Relaxed structures: amorphous Sb30Ge12Te58

A learned potential made each cell by melting and quenching, and DFT then relaxed it at 0 K.

A cell of the glass, with its volume free (12 Ge, 30 Sb and 58 Te atoms), relaxed in r2SCAN+rVV10:
100
Lattice="15.0351 0 0 0 15.0351 0 0 0 15.0351" pbc="T T T"
Te 14.762 8.989 0.058
Te 13.212 12.707 0.164
Te 2.367 14.775 0.441
Ge 10.296 3.221 0.808
Te 2.651 7.21 0.838
Sb 0.775 11.454 0.812
Te 12.3 4.913 1.067
Ge 0.327 5.77 1.094
Sb 6.597 9.002 1.312
Sb 4.831 5.488 1.605
Ge 10.46 11.545 1.575
Te 4.086 10.541 1.721
Te 6.102 14.209 1.729
Te 11.022 0.893 1.784
Te 11.677 9.079 1.948
Te 1.487 3.442 2.02
Te 8.181 3.895 2.177
Sb 13.753 2.18 2.271
Te 9.518 7.485 2.645
Sb 3.983 0.696 2.856
Te 0.068 14.769 3.032
Ge 2.936 8.586 3.282
Te 8.345 11.121 3.364
Sb 8.22 1.391 3.516
Te 5.94 7.284 3.492
Te 0.554 10.114 3.566
Te 11.859 13.262 3.661
Ge 5.227 11.982 3.861
Te 13.942 7.116 4.24
Te 2.925 13.502 4.334
Sb 11.845 5.164 4.384
Te 2.738 5.399 4.836
Sb 9.298 13.339 4.931
Te 5.766 1.942 4.953
Sb 9.767 8.681 5.247
Te 13.865 3.376 5.369
Te 10.05 2.161 5.601
Te 4.516 9.884 5.648
Sb 12.399 10.659 5.573
Sb 13.74 14.821 5.616
Ge 0.334 5.669 6.061
Sb 1.78 11.062 6.149
Te 7.029 5.115 6.356
Te 10.54 6.276 6.703
Te 6.471 13.65 6.717
Ge 3.796 14.745 6.818
Sb 4.142 4.583 7.12
Te 10.292 11.845 7.11
Te 14.24 12.364 7.061
Te 1.007 0.916 7.156
Sb 7.917 2.591 7.409
Sb 13.088 8.346 7.398
Te 8 9.147 7.48
Te 0.949 8.725 7.654
Sb 5.428 11.379 7.955
Te 11.931 0.158 8.162
Te 4.388 7.177 8.445
Te 2.98 12.745 8.544
Sb 12.279 3.083 8.581
Te 1.403 4.202 8.789
Te 4.883 1.657 8.926
Sb 7.25 6.798 8.871
Sb 14.528 14.867 9.336
Te 9.611 3.555 9.618
Te 11.895 9.624 9.758
Te 13.12 5.793 10.118
Te 8.85 0.427 10.314
Ge 3.038 2.883 10.37
Sb 2.346 6.528 10.403
Te 8.404 12.618 10.388
Sb 10.686 7.137 10.547
Te 13.763 2.162 10.839
Sb 0.923 10.559 10.985
Te 6.431 4.537 11.253
Te 7.233 8.748 11.253
Sb 5.249 10.661 11.284
Te 12.343 12.931 11.291
Sb 4.909 14.936 11.266
Te 2.15 0.676 11.502
Sb 3.8 4.728 12.21
Te 3.032 9.009 12.189
Sb 13.84 8.999 12.355
Sb 10.744 0.613 12.51
Sb 6.718 1.958 12.517
Sb 12.75 4.694 13.001
Ge 8.352 12.327 12.976
Te 1.627 12.445 12.963
Ge 14.329 14.034 13.005
Ge 12.361 11.136 13.175
Te 9.692 3.245 13.275
Te 0.451 5.471 13.387
Te 11.118 7.051 13.354
Te 9.873 10.363 13.886
Te 6.026 11.564 13.913
Te 8.803 14.5 14.305
Sb 1.674 2.356 14.378
Ge 4.859 14.85 14.399
Te 13.902 1.513 14.528
Te 6.239 6.823 14.54
Te 5.03 2.526 14.775

A cell of the glass, with its volume free (12 Ge, 30 Sb and 58 Te atoms), relaxed in r2SCAN+rVV10:
100
Lattice="15.141 0 0 0 15.141 0 0 0 15.141" pbc="T T T"
Te 11.254 3.173 0.207
Sb 14.68 12.136 0.246
Te 12.195 10.862 0.844
Sb 14.564 3.557 0.917
Te 5.027 11.135 1.167
Ge 10.103 14.157 1.322
Te 1.916 4.834 1.424
Sb 4.001 13.749 1.469
Te 4.818 7.154 1.709
Te 9.059 8.609 1.655
Te 12.719 14.651 1.658
Te 0.813 0.53 2.121
Te 8.587 1.041 2.137
Te 12.409 6.226 2.37
Sb 0.814 8.621 2.48
Sb 3.102 2.517 2.639
Sb 7.331 6.065 2.653
Te 9.007 12.248 2.737
Sb 11.37 2.176 2.95
Te 0.938 11.402 3.047
Te 5.917 3.492 3.305
Sb 3.572 8.966 3.473
Sb 12.521 8.725 3.631
Te 5.123 14.527 3.912
Te 14.034 2.784 4.22
Te 10.028 4.452 4.218
Sb 8.238 14.403 4.47
Te 6.305 10.259 4.875
Te 12.372 12.304 5.099
Te 2.158 3.239 5.326
Te 14.68 8.039 5.345
Te 10.24 8.468 5.282
Ge 4.114 11.974 5.327
Te 10.796 0.365 5.646
Te 3.333 7.221 5.736
Sb 4.896 4.499 5.793
Sb 0.02 10.897 5.809
Sb 8.835 2.43 5.884
Te 7.335 6.262 5.94
Te 0.755 13.971 6.17
Te 13.262 4.526 6.296
Ge 5.724 8.266 6.455
Ge 10.796 10.714 6.455
Sb 3.325 0.842 6.659
Te 8.575 12.026 6.841
Te 2.527 10.264 7.136
Ge 13.316 13.681 7.354
Te 5.796 2.14 7.482
Te 4.774 13.353 7.662
Ge 12.282 2.431 7.903
Sb 0.494 4.728 8.318
Te 9.765 3.565 8.386
Sb 11.775 7.355 8.354
Sb 2.139 12.804 8.456
Sb 10.336 13.557 8.56
Ge 11.803 10.08 8.662
Te 5.796 9.428 8.804
Te 14.035 11.416 8.814
Te 0.169 7.538 8.924
Te 9.055 7.714 8.893
Te 2.175 1.17 9.264
Te 5.542 5.392 9.33
Te 7.954 14.78 9.348
Te 13.684 3.498 9.977
Sb 3.909 7.682 9.968
Sb 4.902 1.363 10.256
Ge 9.234 1.682 10.306
Te 10.084 11.282 10.318
Te 11.597 0.803 10.89
Sb 12.822 6.322 10.852
Te 1.945 10.436 11.037
Te 1.939 4.516 11.239
Sb 8.344 6.498 11.323
Ge 0.479 8.299 11.49
Sb 4.785 3.938 11.619
Te 10.573 4.897 11.894
Te 5.908 12.042 12.005
Te 7.669 2.598 12.12
Te 13.137 9.059 12.153
Ge 4.654 14.478 12.59
Te 4.743 7.836 12.688
Te 13.69 13.173 12.74
Te 9.156 8.701 12.952
Sb 11.361 11.669 13.193
Sb 1.587 6.473 13.266
Sb 3.607 10.452 13.401
Te 15.039 1.968 13.537
Te 2.197 13.552 13.491
Te 9.687 14.056 13.832
Te 14.071 5.461 13.864
Sb 12.343 0.695 14.022
Sb 7.201 11.986 14.588
Te 3.937 2.039 14.675
Ge 1.762 0.634 14.808
Te 1.059 9.632 14.802
Te 7.274 5.53 14.919
Sb 10.373 6.896 14.93
Ge 7.034 8.296 14.888
Te 6.117 14.718 14.894
Sb 13.072 8.024 15.04

A cell of the glass, with its volume free (12 Ge, 30 Sb and 58 Te atoms), relaxed in r2SCAN+rVV10:
100
Lattice="15.1123 0 0 0 15.1123 0 0 0 15.1123" pbc="T T T"
Sb 13.04 7.319 0.165
Sb 2.387 11.079 0.255
Te 10.394 6.03 0.351
Sb 7.31 6.822 0.713
Te 1.26 4.516 0.863
Te 4.491 7.122 1.001
Te 4.53 13.028 1.006
Ge 10.75 14.754 1.075
Sb 6.794 0.242 1.437
Sb 14.593 2.015 1.463
Te 12.191 9.593 1.647
Te 0.441 12.505 1.812
Sb 7.664 11.958 1.886
Te 9.19 1.797 2.075
Sb 3.446 2.927 2.521
Te 12.733 3.808 2.53
Ge 4.975 9.367 2.532
Te 7.779 9.138 2.561
Ge 3.021 14.608 2.633
Sb 14.815 5.878 2.829
Te 10.226 12.687 2.829
Te 12.871 14.898 2.809
Te 1.411 8.573 3.007
Te 7.212 5.37 3.517
Te 9.983 5.578 3.545
Sb 14.086 9.846 3.732
Te 5.25 0.84 3.77
Te 1.335 1.915 4.166
Te 4.016 4.987 4.305
Te 2.553 12.464 4.255
Te 6.331 12.492 4.384
Sb 10.425 8.231 4.5
Sb 11.577 1.253 4.881
Te 4.879 8.34 5.129
Sb 1.162 4.641 5.227
Sb 9.04 14.833 5.152
Te 13.101 7.598 5.289
Sb 0.245 13.652 5.593
Ge 2.471 9.603 5.654
Sb 7.093 10.093 5.818
Te 13.545 3.933 6.216
Te 9.776 3.741 6.328
Te 10.553 11.048 6.307
Te 1.312 7.325 6.811
Te 14.689 11.198 6.85
Sb 7.439 5.228 6.976
Te 9.036 7.669 6.974
Te 12.681 14.943 7.078
Ge 8.57 1.544 7.152
Sb 10.147 13.571 7.51
Ge 0.082 1.75 7.64
Te 6.086 2.185 7.696
Te 1.634 14.564 7.87
Te 6.614 13.461 7.958
Te 2.353 3.309 8.248
Te 3.352 10.95 8.285
Sb 6.223 10.704 8.597
Sb 14.317 5.048 8.684
Te 5.455 7.267 8.719
Sb 11.629 10.073 8.778
Te 11.939 6.406 9.073
Sb 2.764 6.477 9.059
Te 9.884 1.018 9.448
Ge 10.642 3.978 9.399
Sb 0.087 12.17 9.431
Te 8.166 5.005 9.814
Ge 2.544 9.006 9.906
Te 14.029 2.431 10.051
Te 15.041 9.281 10.088
Te 12.389 12.488 10.131
Ge 6.214 2.977 10.33
Te 9.219 9.675 10.255
Ge 6.351 14.312 10.435
Te 4.072 0.452 10.653
Ge 7.827 1.096 11.058
Sb 1.641 3.243 11.064
Ge 5.745 6.965 11.434
Te 0.331 5.717 11.741
Sb 9.207 12.061 11.816
Te 4.218 4.741 12.04
Te 11.423 4.211 12.078
Te 6.357 12.266 12.073
Te 3.861 8.917 12.222
Sb 9.645 6.459 12.665
Te 12.278 8.212 12.706
Sb 14.223 10.561 12.745
Te 1.837 12.202 12.784
Sb 14.71 14.641 13.056
Te 9.104 0.341 13.233
Sb 2.45 6.601 13.493
Te 7.538 8.832 13.537
Sb 4.003 14.549 13.469
Te 7.575 4.502 13.6
Te 13.206 1.825 14.044
Te 1.733 0.929 14.237
Sb 9.946 2.911 14.314
Te 9.465 10.717 14.301
Te 5.468 1.765 14.559
Te 0.476 8.884 14.579
Te 13.515 12.746 14.878

A cell of the glass, with its volume free (12 Ge, 30 Sb and 58 Te atoms), relaxed in r2SCAN+rVV10:
100
Lattice="15.1373 0 0 0 15.1373 0 0 0 15.1373" pbc="T T T"
Ge 6.326 4.345 0.326
Ge 2.481 5.194 0.301
Sb 14.2 8.375 0.304
Ge 2.611 9.233 0.331
Ge 6.512 7.973 0.546
Te 11.903 5.974 0.634
Ge 9.832 3.77 0.747
Sb 14.801 2.245 1.008
Te 11.908 10.173 1.21
Te 6.34 13.882 1.263
Sb 14.338 12.839 1.598
Te 2.742 2.602 1.703
Te 4.562 6.399 1.812
Sb 9.821 7.628 1.839
Te 2.023 13.318 2.043
Te 10.579 13.392 2.143
Ge 11.743 0.641 2.241
Te 8.228 5.315 2.553
Sb 3.082 8.601 2.921
Te 7.413 9.611 3.038
Te 10.234 2.57 3.111
Te 13.839 4.094 3.075
Te 0.75 7.074 3.22
Sb 5.686 11.88 3.171
Te 14.097 0.215 3.262
Sb 8.243 15.074 3.347
Sb 3.817 0.538 3.395
Te 14.143 11.333 4.001
Te 6.132 2.149 4.297
Sb 1.305 4.186 4.278
Sb 1.813 11.573 4.274
Te 11.012 8.192 4.355
Sb 9.478 10.649 4.765
Te 7.265 13.079 5.183
Te 1.88 1.289 5.38
Ge 8.461 3.756 5.685
Te 10.267 0.167 5.75
Sb 3.513 13.346 5.935
Te 11.034 4.619 6.209
Te 7.389 6.274 6.174
Sb 12.692 2.242 6.255
Te 4.02 4.619 6.389
Sb 11.792 12.863 6.366
Te 4.437 10.82 6.782
Sb 6.046 0.776 6.885
Sb 13.549 6.484 6.915
Te 15.068 3.996 6.991
Te 14.229 14.231 6.994
Te 13.111 9.867 7.134
Te 0.989 8.041 7.196
Te 8.379 10.111 7.307
Sb 9.634 7.607 7.409
Sb 3.449 1.867 7.814
Ge 2.908 6.317 7.98
Te 7.813 2.683 8.202
Te 2.604 14.156 8.445
Ge 6.396 5.528 8.622
Te 4.925 7.897 8.552
Ge 9.588 0.51 8.669
Te 11.923 1.905 9.021
Te 10.824 12.78 9.062
Ge 10.635 4.612 9.32
Te 6.878 13.641 9.298
Sb 4.552 11.891 9.465
Te 12.829 6.235 9.613
Sb 13.552 14.387 9.727
Sb 12.487 10.503 9.76
Te 8.597 6.719 9.942
Sb 0.543 8.115 10.067
Te 0.652 1.136 10.177
Te 1.914 5.624 10.297
Te 14.782 11.881 10.611
Te 5.186 1.9 10.729
Te 6.566 10.178 10.696
Te 2.511 9.901 11.062
Te 9.518 0.612 11.526
Sb 4.723 8.168 11.454
Sb 6.234 14.588 11.885
Sb 8.291 3.057 12.061
Sb 2.806 2.549 12.182
Te 10.995 4.173 12.254
Te 3.68 13.362 12.315
Sb 14.084 1.61 12.368
Te 9.242 9.996 12.692
Te 13.102 8.572 12.781
Te 12.115 12.937 13.126
Sb 10.43 6.758 13.36
Te 4.258 4.622 13.473
Te 15.127 3.914 13.597
Te 7.429 6.152 13.677
Ge 11.541 10.464 13.798
Te 1.594 7.329 13.969
Sb 3.076 0.372 14.124
Te 0.33 14.856 14.087
Te 7.96 11.91 14.344
Te 4.912 9.842 14.407
Sb 9.894 14 14.506
Te 7.679 2.076 14.678
Te 0.582 10.797 14.808
Te 12.056 1.618 14.996

A cell of the glass, with its volume free (12 Ge, 30 Sb and 58 Te atoms), relaxed in r2SCAN+rVV10:
100
Lattice="15.0664 0 0 0 15.0664 0 0 0 15.0664" pbc="T T T"
Te 0.831 1.289 0.085
Te 13.613 4.555 0.312
Te 8.324 13.34 0.442
Te 0.963 12.207 0.535
Sb 2.914 6.757 0.642
Te 11.881 0.228 0.746
Te 8.682 8.951 0.915
Te 5.039 10.578 1.049
Ge 5.831 13.06 1.394
Te 12.701 7.632 1.464
Te 5.469 5.13 1.652
Ge 1.952 14.472 1.75
Sb 10.332 2.335 1.863
Sb 11.097 9.954 2.119
Te 7.745 1.24 2.244
Sb 14.116 1.925 2.168
Te 8.889 5.45 2.366
Sb 2.601 10.493 2.561
Te 1.318 4.065 2.812
Te 4.207 1.285 3.01
Ge 11.092 6.534 3.208
Sb 6.552 7.313 3.159
Te 10.488 12.803 3.567
Te 14.253 11.006 3.743
Te 0.072 14.835 3.789
Sb 5.922 3.395 3.995
Sb 5.657 13.699 4.052
Sb 0.015 6.173 4.222
Te 3.625 8.019 4.197
Te 12.63 4.726 4.371
Te 6.957 10.984 4.497
Te 3.113 12.555 4.465
Te 10.999 1.782 4.579
Te 10.414 8.511 4.808
Sb 8.76 0.073 4.867
Sb 2.048 2.046 4.931
Sb 12.859 13.039 5.238
Sb 13.61 9.017 5.719
Te 3.741 4.287 5.802
Te 6.97 6.353 5.804
Sb 9.55 11.273 5.951
Te 7.178 1.877 6.509
Te 14.662 2.812 6.643
Sb 4.712 7.823 6.825
Ge 10.941 4.866 6.851
Sb 0.545 5.498 7.042
Sb 5.628 10.677 7.083
Te 3.171 0.367 7.322
Te 12.35 10.984 7.342
Te 0.955 9.268 7.402
Te 9.837 13.997 7.575
Ge 4.659 2.667 7.835
Te 13.022 6.355 7.956
Te 14.529 13.965 8.182
Te 11.327 2.499 8.291
Te 8.101 10.011 8.293
Ge 8.821 1.356 8.692
Sb 0.894 1.325 8.784
Te 5.928 13.681 8.951
Sb 7.143 4.95 9.162
Te 9.666 6.139 9.183
Ge 1.66 12.01 9.438
Te 2.928 4.072 9.501
Ge 14.451 8.821 9.605
Ge 12.302 14.438 9.798
Sb 8.593 12.583 9.915
Te 6.081 7.448 10.004
Te 3.924 10.344 10.014
Sb 12.085 4.594 10.501
Te 6.021 1.573 10.562
Te 1.428 7.203 10.645
Te 11.494 11.9 10.627
Te 3.255 1.807 11.211
Ge 4.909 12.598 11.185
Te 14.697 3.382 11.322
Sb 8.611 8.186 11.315
Te 15.025 10.946 11.297
Te 9.481 0.104 11.385
Te 2.371 13.868 11.552
Sb 4.221 5.71 11.923
Sb 6.753 4.132 11.995
Te 12.393 7.126 12.182
Te 13.666 14.453 12.24
Sb 2.186 9.363 12.421
Te 7.282 10.7 12.386
Te 10.594 3.245 12.669
Sb 7.071 0.017 12.959
Sb 0.004 5.838 13.046
Ge 11.264 13.393 12.952
Te 8.179 6.401 13.398
Sb 13.183 1.98 13.552
Te 4.683 7.926 13.756
Sb 3.169 12.152 13.778
Te 2.583 4.457 14.086
Sb 11.125 5.655 14.313
Te 11.572 10.824 14.261
Te 7.125 2.484 14.431
Ge 8.955 10.977 14.399
Te 0.622 8.354 14.744
Te 4.356 14.546 14.836

A cell of the glass, with its volume free (12 Ge, 30 Sb and 58 Te atoms), relaxed in r2SCAN+rVV10:
100
Lattice="15.1293 0 0 0 15.1293 0 0 0 15.1293" pbc="T T T"
Te 5.956 11.908 0.062
Te 0.639 8.431 0.2
Sb 2.771 1.394 0.336
Sb 10.732 13.168 0.362
Sb 13.602 1.233 0.682
Sb 10.438 4.239 1.329
Te 3.927 5.289 1.28
Te 8.952 0.327 1.413
Te 4.205 8.966 1.933
Ge 12.204 9.482 1.881
Te 13.017 13.961 2.033
Te 3.673 14.453 2.031
Te 8.714 7.927 2.323
Te 12.865 6.842 2.374
Te 0.579 1.859 2.598
Sb 0.528 6.826 2.58
Te 14.543 10.786 2.555
Te 6.17 2.474 2.972
Te 12.17 2.761 2.982
Sb 5.592 6.868 3.132
Ge 8.516 3.825 3.167
Sb 6.119 10.642 3.207
Ge 3.62 3.576 3.424
Ge 10.801 0.419 3.525
Sb 1.447 14.585 3.841
Te 10.48 9.972 3.964
Te 8.029 13.436 4.079
Te 0.733 9.087 4.289
Te 8.875 6.101 4.413
Te 3.925 11.795 4.634
Te 3.682 5.732 5.079
Te 9.37 2.345 5.208
Te 12.446 11.712 5.176
Sb 6.975 0.806 5.32
Te 6.622 8.876 5.529
Te 2.919 1.153 5.619
Te 13.636 0.158 5.734
Te 15.029 4.311 5.652
Te 12.196 7.251 6.12
Sb 3.998 9.019 6.651
Ge 14.188 9.577 6.697
Sb 7.798 12.319 6.674
Sb 6.327 5.682 6.925
Te 0.767 11.973 6.853
Sb 5.025 13.246 6.934
Ge 14.023 2.377 7.065
Te 5.631 2.885 7.356
Ge 14.134 6.044 7.42
Te 9.121 14.74 7.466
Sb 11.53 12.18 7.772
Sb 10.166 8.148 7.939
Te 2.282 0.115 8.108
Sb 11.63 3.056 8.087
Te 0.807 7.794 8.054
Sb 13.927 13.788 8.122
Te 8.935 5.628 8.461
Te 4.472 11.041 8.668
Te 4.705 7.099 8.774
Te 2.234 4.151 8.993
Ge 1.71 10.843 9.146
Sb 0.457 2.009 9.225
Te 13.309 10.422 9.353
Te 13.255 4.819 9.59
Ge 5.605 1.824 9.798
Te 5.905 14.348 9.919
Te 11.79 1.006 9.974
Te 7.673 9.418 10.081
Sb 8.822 0.124 10.296
Sb 11.795 8.097 10.362
Te 7.817 2.699 10.88
Te 10.047 12.233 10.898
Te 1.642 12.952 10.916
Sb 3.316 2.555 11.103
Sb 7.218 6.896 11.253
Ge 9.903 9.679 11.444
Te 9.927 5.934 11.628
Te 0.227 6.626 11.807
Sb 12.655 12.808 11.904
Te 3.34 9.146 11.986
Te 4.61 4.709 12.322
Sb 0.129 3.103 12.56
Ge 5.919 10.393 12.719
Sb 1.081 10.737 12.652
Sb 4.141 12.984 13.04
Te 12.56 3.624 13.228
Te 8.153 12.463 13.42
Te 11.498 14.966 13.461
Te 4.828 0.53 13.561
Te 0.585 0.446 13.72
Sb 2.359 6.787 13.662
Te 6.907 8.104 13.889
Te 12.41 10.981 14.048
Te 10.747 6.997 14.086
Sb 9.473 9.678 14.104
Sb 13.775 6.193 14.231
Sb 9.316 2.382 14.572
Ge 5.123 3.463 14.713
Te 2.082 12.22 14.844
Te 0.925 4.365 14.993
Te 7.54 4.574 14.954
